Relaxed structures from a DFT study of interstitial O in amorphous InGaZnO4 of low density (5.53 g/cm³)

They can include metastable forms and reference structures, such as a clean host or a free molecule. Learned potentials proposed many of the starting structures, and made any amorphous part.

A periodic cell (Ga24In24O97Zn24), relaxed in r2SCAN:
169
Lattice="13.2654 0 0 0 13.2654 0 0 0 13.2654" pbc="T T T"
O 2.958 5.603 0.05
In 7.67 1.715 0.159
O 11.381 3.053 0.248
Ga 2.826 1.753 0.282
Zn 13.178 2.293 0.738
Zn 10.418 9.538 0.662
O 6.727 8.665 0.761
O 5.583 4.136 0.98
O 3.629 8.609 0.972
O 8.739 10.76 1.036
O 6.285 0.432 1.087
O 4.168 11.969 1.216
O 1.94 0.443 1.318
O 8.041 5.693 1.324
Zn 10.031 5.965 1.286
In 5.091 9.992 1.343
In 10.082 12.414 1.329
Ga 2.31 11.872 1.356
Zn 3.718 4.647 1.541
O 3.25 2.814 1.709
O 9.439 7.84 1.742
O 12.177 12.562 1.741
Ga 7.59 7.423 1.769
Zn 10.267 3.043 1.912
Ga 7.145 4.234 1.922
O 8.18 2.71 1.973
O 11.201 9.876 2.386
Ga 5.398 12.986 2.516
O 10.269 1.245 2.598
O 10.737 4.765 2.627
O 0.193 2.206 2.686
Zn 3.321 7.811 2.662
O 1.419 11.035 2.709
O 4.004 6.009 2.833
Zn 8.045 10.734 2.868
Zn 12.705 10.931 2.967
O 6.123 11.164 2.953
In 2.323 1.633 3.109
Ga 10.176 8.639 3.249
O 6.62 7.366 3.349
O 9.153 12.273 3.327
In 12.131 0.733 3.358
O 3.865 9.848 3.469
O 3.898 0.281 3.568
O 6.685 4.528 3.728
In 8.456 1.001 3.769
Ga 5.483 6.001 3.857
O 6.441 0.506 4.006
O 11.273 7.406 4.073
O 2.11 8.013 4.127
O 8.705 9.352 4.068
Ga 1.972 9.916 4.125
Ga 11.031 5.572 4.213
Zn 0.057 3.219 4.543
Ga 5.188 10.557 4.507
O 12.199 12.313 4.523
O 0.035 9.776 4.578
O 1.95 2.858 4.696
O 9.034 2.728 4.907
Ga 8.081 4.292 4.935
Zn 7.377 8.261 4.898
Zn 10.235 11.853 4.918
O 9.346 5.67 5.028
Ga 4.927 0.375 5.12
O 11.972 1.934 5.153
O 12.477 4.88 5.163
O 4.737 6.22 5.51
O 5.879 9.312 5.63
In 12.076 8.494 5.659
O 2.062 10.952 5.719
In 2.825 7.043 5.766
O 4.881 11.9 5.774
O 9.448 0.206 5.851
O 10.86 10.36 5.916
Ga 10.38 1.861 5.973
In 13.217 11.342 6.062
O 4.442 1.759 6.184
In 2.989 3.371 6.413
O 2.018 5.236 6.472
O 0.277 7.304 6.548
O 7.318 4.516 6.559
Ga 0.18 5.493 6.623
Ga 9.181 6.489 6.735
O 7.54 7.33 6.651
Zn 5.836 5.636 6.959
O 10.533 7.727 7.036
In 3.554 10.798 7.139
O 2.879 8.512 7.293
O 7.218 1.812 7.48
O 1.475 2.435 7.502
Zn 8.566 0.388 7.597
Ga 5.486 2.295 7.616
In 6.381 8.877 7.61
O 12.835 9.87 7.618
O 4.712 4.02 7.697
In 10.081 9.646 7.675
O 10.023 2.11 7.782
O 9.763 5.122 7.805
Zn 0.947 8.59 7.827
O 12.983 12.489 7.879
In 8.413 3.502 8.028
O 8.088 9.996 7.964
O 12.948 4.848 8.296
O 5.08 7.146 8.265
O 2.749 12.349 8.251
In 1.182 0.576 8.379
O 4.864 9.967 8.594
Ga 0.72 3.44 8.907
Ga 12.592 11.061 9.052
O 4.921 1.621 9.213
O 5.951 6.36 9.194
O 7.959 12.879 9.243
In 11.071 5.471 9.345
In 3.328 7.932 9.344
O 10.789 10.679 9.334
O 13.014 1.953 9.521
Zn 11.056 2.131 9.484
Zn 5.339 4.441 9.581
Zn 7.988 10.896 9.597
O 7.3 3.981 9.671
O 1.331 8.7 9.684
Zn 6.296 0.476 9.784
O 2.156 3.379 10.026
Ga 3.175 12.393 10.046
O 2.087 0.571 10.333
O 11.672 7.28 10.27
O 10.774 3.794 10.523
O 9.217 6.176 10.547
O 4.981 12.379 10.518
Zn 3.655 2.142 10.557
O 2.497 6.445 10.623
O 7.014 9.27 10.643
O 10.248 0.851 10.659
In 5.084 10.24 10.765
O 2.977 10.71 10.779
O 13.233 11.115 10.77
In 0.422 7.136 10.87
Zn 6.332 7.451 10.886
Ga 8.124 4.823 11.094
O 4.479 8.24 11.119
Zn 0.705 1.635 11.244
Zn 10.538 10.556 11.219
Ga 8.754 13.22 11.154
O 4.525 3.949 11.268
O 8.697 11.374 11.329
O 0.136 5.141 11.439
Ga 1.384 10.108 11.473
Ga 10.314 7.217 11.605
O 7.059 0.636 11.652
In 2.184 4.583 11.7
O 6.698 5.879 11.825
Zn 11.739 4.481 12.195
O 9.767 8.876 12.159
O 4.004 1.205 12.304
Zn 10.877 1.565 12.338
O 1.196 8.475 12.33
O 7.606 3.547 12.411
O 12.739 0.893 12.545
Ga 5.848 4.365 12.473
In 3.098 7.519 12.585
In 7.773 9.903 12.621
In 5.326 12.894 12.649
O 1.455 2.741 12.745
O 5.82 10.837 12.711
O 10.932 6.118 12.912
O 11.133 11.173 12.918
In 12.904 12.173 12.976
O 9.355 0.491 13.126
O 1.471 11.285 13.058

A periodic cell (Ga24In24O97Zn24), relaxed in HSE06:
169
Lattice="13.2654 0 0 0 13.2654 0 0 0 13.2654" pbc="T T T"
O 2.979 5.606 0.035
In 7.663 1.714 0.157
Ga 2.822 1.748 0.283
O 11.388 3.047 0.259
Zn 13.179 2.287 0.739
Zn 10.423 9.544 0.652
O 6.739 8.695 0.77
O 5.578 4.149 0.989
O 3.652 8.59 0.962
O 8.748 10.772 1.026
O 6.265 0.443 1.072
O 4.16 11.958 1.216
O 1.951 0.441 1.328
O 8.032 5.708 1.31
Zn 10.029 5.977 1.299
In 5.085 9.996 1.329
In 10.073 12.42 1.326
Ga 2.306 11.872 1.361
Zn 3.712 4.654 1.546
O 3.234 2.819 1.703
O 9.434 7.845 1.748
O 12.151 12.563 1.746
Ga 7.59 7.434 1.762
O 8.181 2.725 1.943
Zn 10.262 3.047 1.915
Ga 7.149 4.244 1.91
O 11.224 9.85 2.373
Ga 5.401 12.987 2.504
O 10.261 1.253 2.626
O 10.726 4.773 2.641
O 0.19 2.171 2.695
Zn 3.32 7.802 2.654
O 1.423 11.025 2.711
O 4.002 6.003 2.853
Zn 8.048 10.741 2.861
O 6.119 11.17 2.938
Zn 12.707 10.921 2.975
In 2.328 1.639 3.103
Ga 10.185 8.64 3.243
O 6.625 7.363 3.34
O 9.165 12.274 3.326
In 12.115 0.724 3.369
O 3.868 9.846 3.464
O 3.915 0.306 3.554
O 6.706 4.542 3.721
In 8.466 0.984 3.792
Ga 5.493 6.002 3.853
O 6.454 0.505 3.995
O 11.264 7.414 4.095
O 2.126 8.013 4.135
O 8.713 9.355 4.05
Ga 1.979 9.909 4.127
Ga 11.045 5.577 4.22
Zn 0.052 3.202 4.536
Ga 5.185 10.566 4.491
O 12.214 12.31 4.532
O 0.041 9.773 4.592
O 1.949 2.831 4.7
O 9.017 2.719 4.913
Ga 8.089 4.296 4.936
Zn 7.381 8.272 4.884
Zn 10.247 11.856 4.931
Ga 4.938 0.388 5.103
O 9.372 5.65 5.057
O 11.959 1.926 5.157
O 12.49 4.873 5.155
O 4.751 6.238 5.503
O 5.899 9.341 5.616
In 12.073 8.503 5.673
O 2.079 10.929 5.728
O 4.874 11.913 5.75
In 2.839 7.035 5.76
O 9.444 0.21 5.855
O 10.852 10.352 5.928
Ga 10.369 1.867 5.975
In 13.242 11.338 6.058
O 4.456 1.768 6.171
In 2.985 3.361 6.401
O 2.026 5.231 6.442
O 0.255 7.293 6.547
O 7.327 4.531 6.557
Ga 0.189 5.487 6.615
O 7.551 7.347 6.641
Ga 9.185 6.498 6.743
Zn 5.826 5.629 6.954
O 10.524 7.744 7.04
In 3.574 10.823 7.135
O 2.892 8.473 7.299
O 7.212 1.836 7.491
O 1.507 2.419 7.511
Zn 8.55 0.412 7.602
Ga 5.477 2.296 7.618
In 6.374 8.884 7.583
O 12.864 9.874 7.597
O 4.704 4.017 7.69
In 10.061 9.649 7.671
O 10.008 2.133 7.778
O 9.746 5.146 7.843
Zn 0.96 8.577 7.81
O 13.013 12.474 7.869
In 8.403 3.523 8.028
O 8.081 9.973 7.984
O 2.764 12.358 8.245
O 12.96 4.83 8.283
O 5.102 7.152 8.287
In 1.19 0.566 8.375
O 4.884 9.996 8.566
Ga 0.719 3.418 8.893
Ga 12.603 11.044 9.036
O 4.915 1.623 9.21
O 5.937 6.377 9.199
O 7.946 12.88 9.242
In 3.312 7.892 9.337
O 10.806 10.655 9.318
In 11.079 5.455 9.356
O 13.023 1.923 9.492
Zn 11.064 2.119 9.476
Zn 5.339 4.444 9.582
Zn 7.958 10.902 9.598
O 7.298 3.987 9.669
O 1.332 8.661 9.67
Zn 6.285 0.479 9.798
Ga 3.178 12.395 10.039
O 2.12 3.375 10.052
O 2.087 0.564 10.319
O 11.675 7.247 10.284
O 10.881 3.784 10.522
O 4.976 12.372 10.52
Zn 3.644 2.144 10.558
O 9.231 6.131 10.594
O 2.499 6.436 10.63
O 10.219 0.876 10.665
O 6.991 9.286 10.67
In 5.065 10.238 10.756
O 2.969 10.721 10.778
O 13.236 11.096 10.753
In 0.425 7.144 10.88
Zn 6.303 7.463 10.895
Ga 8.074 4.834 11.108
O 4.45 8.25 11.101
Ga 8.746 13.219 11.149
Zn 0.704 1.626 11.235
Zn 10.536 10.543 11.209
O 4.515 3.94 11.263
O 8.702 11.375 11.32
O 0.158 5.189 11.516
Ga 1.384 10.124 11.483
Ga 10.319 7.206 11.618
O 7.059 0.626 11.661
In 2.169 4.586 11.711
O 6.657 5.88 11.828
Zn 11.753 4.499 12.223
O 9.765 8.869 12.151
O 3.989 1.188 12.306
Zn 10.876 1.562 12.344
O 1.212 8.484 12.319
O 7.565 3.539 12.404
O 12.738 0.879 12.537
Ga 5.816 4.363 12.481
In 3.093 7.518 12.579
In 7.769 9.926 12.621
In 5.32 12.893 12.645
O 1.453 2.729 12.746
O 5.807 10.844 12.704
O 10.944 6.134 12.935
O 11.136 11.178 12.906
In 12.89 12.176 12.995
O 9.348 0.498 13.139
O 1.448 11.293 13.069

A periodic cell (Ga24In24O97Zn24, charge -1, net moment 1 μB), relaxed in r2SCAN:
169
Lattice="13.2654 0 0 0 13.2654 0 0 0 13.2654" pbc="T T T"
In 7.64 1.795 0.064
O 11.369 3.027 0.195
O 2.827 5.647 0.236
Ga 2.855 1.725 0.298
Zn 10.437 9.537 0.629
Zn 13.133 2.234 0.724
O 5.568 4.189 0.831
O 6.764 8.718 0.84
O 3.682 8.558 1.002
O 8.77 10.759 0.993
O 6.321 0.451 1.063
Zn 9.998 5.97 1.24
O 4.195 11.97 1.203
O 1.951 0.404 1.293
O 8.005 5.741 1.265
Ga 2.339 11.833 1.317
In 10.07 12.437 1.268
In 5.102 9.993 1.383
Zn 3.779 4.646 1.592
O 3.24 2.806 1.722
O 12.16 12.55 1.716
O 8.174 2.801 1.841
Zn 10.229 3.067 1.849
Ga 7.089 4.291 1.85
Ga 7.601 7.445 1.82
O 9.458 7.832 1.76
O 11.288 9.817 2.325
Ga 5.442 13.006 2.503
O 10.239 1.271 2.564
O 0.166 2.172 2.648
O 10.756 4.778 2.562
Zn 3.354 7.72 2.661
O 1.449 11.013 2.678
Zn 8.083 10.731 2.821
O 4.059 5.943 2.973
Zn 12.738 10.914 2.953
O 6.178 11.202 2.952
In 2.308 1.553 3.082
Ga 10.247 8.635 3.237
In 12.092 0.714 3.337
O 9.21 12.26 3.301
O 6.656 7.366 3.41
O 3.932 9.9 3.455
O 3.949 0.29 3.558
O 6.678 4.527 3.681
In 8.483 0.966 3.781
O 6.472 0.536 3.991
Ga 5.534 6.016 4.021
O 8.789 9.397 4.04
O 11.303 7.404 4.114
O 2.203 8.031 4.138
Ga 2.041 9.925 4.109
Ga 11.043 5.562 4.162
Zn 0.038 3.191 4.51
Ga 5.248 10.591 4.517
O 12.215 12.293 4.5
O 0.09 9.77 4.567
O 1.861 2.607 4.736
O 8.995 2.728 4.909
Ga 8.042 4.304 4.925
Zn 7.457 8.328 4.898
Zn 10.256 11.815 4.916
O 9.353 5.651 4.964
Ga 4.966 0.409 5.124
O 11.939 1.916 5.122
O 12.469 4.854 5.118
O 5.953 9.357 5.638
O 2.118 11.043 5.649
O 4.855 6.291 5.7
In 12.168 8.492 5.69
O 9.432 0.195 5.824
In 2.877 7.026 5.8
O 4.932 11.936 5.78
O 10.91 10.348 5.939
Ga 10.357 1.863 5.955
In 0.02 11.354 6.035
O 1.993 5.139 6.067
O 4.513 1.804 6.182
In 2.984 3.317 6.318
O 7.241 4.56 6.527
Ga 0.234 5.47 6.549
O 0.39 7.282 6.536
O 7.746 7.451 6.616
Ga 9.285 6.494 6.663
O 10.657 7.699 7.07
In 3.586 10.803 7.109
O 2.962 8.628 7.19
Zn 5.83 5.647 7.321
O 7.183 1.828 7.532
O 1.519 2.455 7.535
Zn 8.543 0.409 7.581
In 6.421 8.827 7.62
In 10.042 9.603 7.643
O 12.975 9.862 7.585
Ga 5.466 2.381 7.707
O 4.556 4.017 7.714
O 9.843 5.084 7.683
O 10.004 2.093 7.759
Zn 1.06 8.552 7.846
O 8.085 10.048 7.933
O 13 12.495 7.857
In 8.408 3.534 7.962
O 12.972 4.837 8.22
O 2.756 12.345 8.238
In 1.209 0.58 8.357
O 2.734 6.03 8.523
O 5.588 7.138 8.646
O 4.876 9.955 8.59
Ga 0.72 3.46 8.91
Ga 12.623 11.033 9.004
O 4.838 1.539 9.195
In 3.52 7.885 9.191
O 7.957 12.877 9.225
In 11.088 5.497 9.256
O 10.831 10.618 9.288
Zn 11.061 2.135 9.443
O 7.235 4.217 9.431
Zn 3.751 4.648 9.449
O 13.038 1.956 9.521
Zn 7.949 10.889 9.591
Zn 6.287 0.47 9.738
O 1.485 8.627 9.693
O 2.171 3.472 10.034
Ga 3.211 12.411 10.023
O 11.732 7.258 10.249
O 2.122 0.599 10.322
O 10.83 3.813 10.429
O 9.234 6.22 10.441
Zn 6.251 7.426 10.546
O 5.01 12.369 10.516
O 10.252 0.844 10.614
Zn 3.696 2.115 10.615
O 7.019 9.277 10.618
O 0.002 11.071 10.722
O 2.56 6.332 10.807
In 0.493 7.088 10.83
In 5.075 10.221 10.762
O 2.997 10.755 10.791
Ga 8.016 4.919 10.893
O 4.447 8.236 11.097
Ga 8.749 13.217 11.115
Zn 0.677 1.542 11.238
Zn 10.533 10.546 11.168
O 4.33 3.992 11.271
O 8.701 11.371 11.31
Ga 1.421 10.047 11.395
O 0.113 5.114 11.452
Ga 10.329 7.212 11.545
O 7.055 0.647 11.61
O 6.611 5.964 11.653
In 2.079 4.529 11.92
Zn 11.681 4.465 12.136
O 9.783 8.864 12.131
O 7.524 3.585 12.203
O 4.042 1.186 12.333
Zn 10.87 1.537 12.298
Ga 5.796 4.418 12.285
O 1.212 8.448 12.312
O 12.718 0.831 12.534
In 3.123 7.505 12.602
In 7.772 9.863 12.595
In 5.37 12.865 12.642
O 1.439 2.65 12.747
O 5.828 10.807 12.712
O 10.885 6.094 12.86
O 11.128 11.177 12.866
O 1.49 11.241 13.034
In 12.924 12.108 12.968
O 9.325 0.52 13.084

A periodic cell (Ga24In24O97Zn24, charge -1, net moment 1 μB), relaxed in HSE06:
169
Lattice="13.2654 0 0 0 13.2654 0 0 0 13.2654" pbc="T T T"
In 7.636 1.791 0.065
O 11.379 3.023 0.211
O 2.826 5.654 0.23
Ga 2.851 1.722 0.299
Zn 10.441 9.542 0.622
Zn 13.143 2.239 0.724
O 5.567 4.216 0.835
O 6.772 8.752 0.853
O 3.698 8.546 0.988
O 8.776 10.77 0.987
O 6.301 0.463 1.056
O 7.996 5.767 1.249
Zn 9.995 5.985 1.249
O 4.188 11.96 1.207
O 1.963 0.407 1.311
Ga 2.334 11.838 1.32
In 10.06 12.438 1.274
In 5.092 9.996 1.38
Zn 3.772 4.651 1.588
O 3.238 2.805 1.715
O 12.132 12.557 1.722
O 8.18 2.83 1.798
Ga 7.097 4.31 1.832
Ga 7.601 7.463 1.816
O 9.454 7.843 1.763
Zn 10.223 3.068 1.857
O 11.297 9.806 2.32
Ga 5.446 13.009 2.502
O 10.225 1.279 2.604
O 10.744 4.789 2.574
Zn 3.339 7.697 2.635
O 0.168 2.144 2.656
O 1.45 11.006 2.675
Zn 8.083 10.734 2.818
O 6.172 11.209 2.947
O 4.058 5.936 2.984
Zn 12.739 10.906 2.962
In 2.322 1.569 3.081
Ga 10.249 8.638 3.233
In 12.08 0.712 3.344
O 9.219 12.256 3.306
O 6.658 7.366 3.403
O 3.936 9.902 3.451
O 3.965 0.314 3.552
O 6.704 4.543 3.67
In 8.496 0.938 3.831
O 6.485 0.532 3.994
Ga 5.544 6.015 4.007
O 8.787 9.393 4.027
O 11.296 7.414 4.124
O 2.212 8.031 4.128
Ga 2.047 9.92 4.102
Ga 11.056 5.571 4.166
Zn 0.039 3.182 4.498
Ga 5.244 10.599 4.509
O 12.236 12.297 4.507
O 0.092 9.767 4.577
O 1.878 2.627 4.724
O 8.987 2.721 4.921
Ga 8.054 4.308 4.922
Zn 7.452 8.334 4.894
Zn 10.277 11.82 4.924
O 9.378 5.635 4.991
Ga 4.973 0.416 5.119
O 11.936 1.914 5.125
O 12.488 4.856 5.106
O 5.959 9.378 5.637
O 4.859 6.297 5.681
In 12.159 8.501 5.696
O 2.13 11.019 5.652
O 9.439 0.201 5.83
In 2.892 7.027 5.773
O 4.919 11.942 5.768
O 10.903 10.343 5.945
Ga 10.359 1.873 5.959
In 0.044 11.348 6.029
O 2.012 5.153 6.087
O 4.519 1.809 6.177
In 2.985 3.317 6.313
O 7.252 4.571 6.52
Ga 0.244 5.468 6.542
O 0.36 7.277 6.532
O 7.741 7.452 6.611
Ga 9.285 6.504 6.672
O 10.639 7.724 7.062
In 3.592 10.801 7.109
O 2.972 8.599 7.188
Zn 5.826 5.656 7.3
O 7.183 1.847 7.52
O 1.547 2.432 7.533
Zn 8.537 0.435 7.592
In 6.411 8.829 7.608
In 10.031 9.613 7.639
O 12.995 9.865 7.567
Ga 5.465 2.382 7.706
O 4.553 4.015 7.708
O 9.832 5.109 7.717
O 10.001 2.111 7.756
Zn 1.062 8.537 7.832
O 13.029 12.482 7.844
In 8.408 3.549 7.949
O 8.081 10.019 7.955
O 12.978 4.812 8.203
O 2.767 12.337 8.234
In 1.221 0.567 8.352
O 2.734 6.016 8.565
O 5.58 7.153 8.636
O 4.877 9.965 8.582
Ga 0.725 3.437 8.89
Ga 12.631 11.021 8.987
O 4.849 1.55 9.199
In 3.508 7.881 9.196
O 7.951 12.879 9.229
In 11.098 5.477 9.273
O 10.843 10.604 9.275
Zn 11.069 2.125 9.445
O 7.253 4.185 9.436
O 13.051 1.932 9.498
Zn 3.756 4.614 9.457
Zn 7.928 10.894 9.594
O 1.484 8.604 9.679
Zn 6.282 0.469 9.758
O 2.153 3.468 10.039
Ga 3.213 12.402 10.018
O 2.125 0.587 10.307
O 11.737 7.227 10.258
O 10.905 3.803 10.438
O 9.244 6.179 10.477
Zn 6.233 7.438 10.545
O 5.005 12.361 10.522
O 10.232 0.861 10.627
Zn 3.689 2.098 10.622
O 7 9.294 10.642
O 0.002 11.059 10.703
O 2.557 6.337 10.815
In 0.499 7.096 10.842
In 5.061 10.22 10.767
O 2.99 10.758 10.799
Ga 7.991 4.912 10.898
O 4.429 8.244 11.087
Ga 8.747 13.213 11.118
Zn 0.683 1.537 11.229
Zn 10.535 10.534 11.162
O 4.314 3.973 11.285
O 8.708 11.371 11.306
Ga 1.413 10.066 11.407
O 0.13 5.152 11.509
O 7.059 0.632 11.626
O 6.58 5.952 11.628
Ga 10.332 7.202 11.552
In 2.078 4.539 11.921
O 9.78 8.858 12.123
O 7.494 3.574 12.201
Zn 11.697 4.48 12.165
O 4.025 1.159 12.338
Zn 10.873 1.531 12.314
Ga 5.779 4.415 12.29
O 1.218 8.462 12.304
O 12.726 0.825 12.53
In 3.112 7.503 12.594
In 7.768 9.883 12.597
In 5.366 12.861 12.647
O 1.447 2.649 12.741
O 5.819 10.815 12.711
O 10.895 6.109 12.878
O 11.135 11.177 12.86
O 1.466 11.257 13.043
In 12.908 12.117 12.991
O 9.323 0.523 13.103

A periodic cell (Ga24In24O97Zn24, charge -2), relaxed in r2SCAN:
169
Lattice="13.2654 0 0 0 13.2654 0 0 0 13.2654" pbc="T T T"
In 7.626 1.804 0.043
O 11.361 3.022 0.184
Ga 2.848 1.729 0.295
O 2.813 5.621 0.27
Zn 10.443 9.535 0.629
Zn 13.129 2.242 0.718
O 5.564 4.15 0.808
O 6.771 8.732 0.86
O 8.783 10.759 0.986
O 6.326 0.448 1.056
O 3.683 8.5 1.077
O 7.987 5.749 1.244
Zn 9.981 5.962 1.234
O 4.193 11.964 1.198
O 1.946 0.388 1.281
Ga 2.338 11.813 1.326
In 10.082 12.438 1.262
In 5.082 9.977 1.384
Zn 3.784 4.628 1.601
O 3.225 2.789 1.739
O 12.171 12.534 1.716
O 8.182 2.814 1.805
Zn 10.224 3.058 1.839
Ga 7.08 4.293 1.831
Ga 7.604 7.448 1.828
O 9.465 7.824 1.77
O 11.318 9.793 2.317
Ga 5.455 12.996 2.495
O 10.242 1.262 2.561
O 0.15 2.172 2.639
O 10.741 4.774 2.552
O 1.473 10.979 2.698
Zn 3.387 7.705 2.791
Zn 8.089 10.723 2.81
O 6.192 11.204 2.941
O 4.116 5.922 2.961
Zn 12.768 10.888 2.958
In 2.293 1.512 3.074
Ga 10.268 8.628 3.242
In 12.098 0.7 3.339
O 9.227 12.245 3.3
O 6.686 7.352 3.425
O 3.95 9.922 3.445
O 3.964 0.277 3.536
O 6.693 4.511 3.667
In 8.496 0.945 3.788
O 6.483 0.544 3.979
Ga 5.557 6.005 4.045
O 8.809 9.402 4.03
O 11.316 7.394 4.125
Ga 11.033 5.551 4.155
Ga 2.084 9.902 4.171
O 2.356 8.029 4.353
Zn 0.049 3.169 4.541
Ga 5.266 10.595 4.515
O 12.223 12.269 4.498
O 0.126 9.744 4.581
O 1.808 2.414 4.793
O 8.994 2.716 4.91
Ga 8.041 4.297 4.924
Zn 7.484 8.328 4.902
Zn 10.264 11.782 4.919
O 9.347 5.649 4.956
Ga 4.968 0.413 5.105
O 11.93 1.89 5.128
O 12.426 4.821 5.121
O 5.99 9.367 5.623
O 4.92 6.286 5.721
In 12.202 8.468 5.709
O 2.141 11.085 5.66
O 9.427 0.176 5.824
O 1.909 5.042 5.821
O 4.955 11.95 5.765
O 10.917 10.306 5.928
Ga 10.35 1.849 5.959
In 0.051 11.355 6.034
In 2.933 6.944 6.074
O 4.5 1.797 6.163
In 2.953 3.306 6.286
O 7.244 4.577 6.523
Ga 0.25 5.457 6.508
O 0.413 7.272 6.587
O 7.796 7.492 6.626
Ga 9.293 6.484 6.661
O 10.693 7.66 7.093
In 3.629 10.853 7.145
O 3.003 8.782 7.33
Zn 5.805 5.636 7.375
O 7.165 1.826 7.523
O 1.491 2.465 7.532
Zn 8.518 0.4 7.573
In 6.431 8.855 7.618
In 10.067 9.57 7.65
O 12.98 9.872 7.584
Ga 5.438 2.368 7.699
O 4.529 3.988 7.692
O 9.838 5.066 7.677
O 9.983 2.082 7.759
Zn 1.098 8.602 7.858
O 8.128 10.049 7.931
O 13 12.501 7.856
In 8.388 3.532 7.953
O 2.911 6.163 8.108
O 12.966 4.85 8.194
O 2.764 12.398 8.242
In 1.205 0.593 8.351
O 5.087 10.194 8.56
O 5.618 7.187 8.665
Ga 0.673 3.459 8.896
Ga 12.628 11.041 9.007
O 4.822 1.52 9.188
In 11.089 5.521 9.231
O 7.941 12.875 9.223
Zn 3.561 4.775 9.306
In 3.431 7.774 9.276
O 10.846 10.603 9.293
Zn 11.04 2.144 9.441
O 7.205 4.256 9.397
O 13.017 1.953 9.525
Zn 7.915 10.883 9.581
Zn 6.266 0.454 9.74
O 1.403 8.632 9.742
O 2.141 3.54 9.988
Ga 3.198 12.445 10.033
O 2.121 0.644 10.324
O 11.717 7.256 10.266
O 10.844 3.831 10.404
O 9.214 6.224 10.43
Zn 6.232 7.445 10.55
O 10.236 0.852 10.611
Zn 3.715 2.177 10.601
O 7.023 9.28 10.64
O 4.981 12.396 10.558
In 5.067 10.235 10.722
O 2.978 10.757 10.73
O 0.011 11.1 10.725
O 2.548 6.361 10.844
Ga 7.976 4.941 10.873
In 0.47 7.088 10.896
O 4.421 8.265 11.11
Ga 8.737 13.214 11.105
Zn 0.662 1.544 11.242
O 4.292 4.025 11.23
Zn 10.52 10.542 11.167
O 8.696 11.371 11.3
Ga 1.419 10.025 11.361
O 0.11 5.112 11.49
Ga 10.304 7.207 11.543
O 7.049 0.643 11.605
O 6.581 5.974 11.658
In 2.099 4.543 11.918
Zn 11.668 4.461 12.126
O 9.777 8.863 12.138
O 7.493 3.581 12.156
O 4.052 1.222 12.334
Zn 10.865 1.522 12.3
Ga 5.758 4.414 12.258
O 1.2 8.467 12.356
O 12.711 0.822 12.538
In 3.106 7.492 12.65
In 7.758 9.873 12.597
O 1.435 2.654 12.737
O 5.807 10.799 12.706
In 5.349 12.865 12.652
O 10.864 6.086 12.854
O 11.134 11.177 12.86
O 1.511 11.239 13.026
In 12.94 12.095 12.957
O 9.317 0.518 13.083
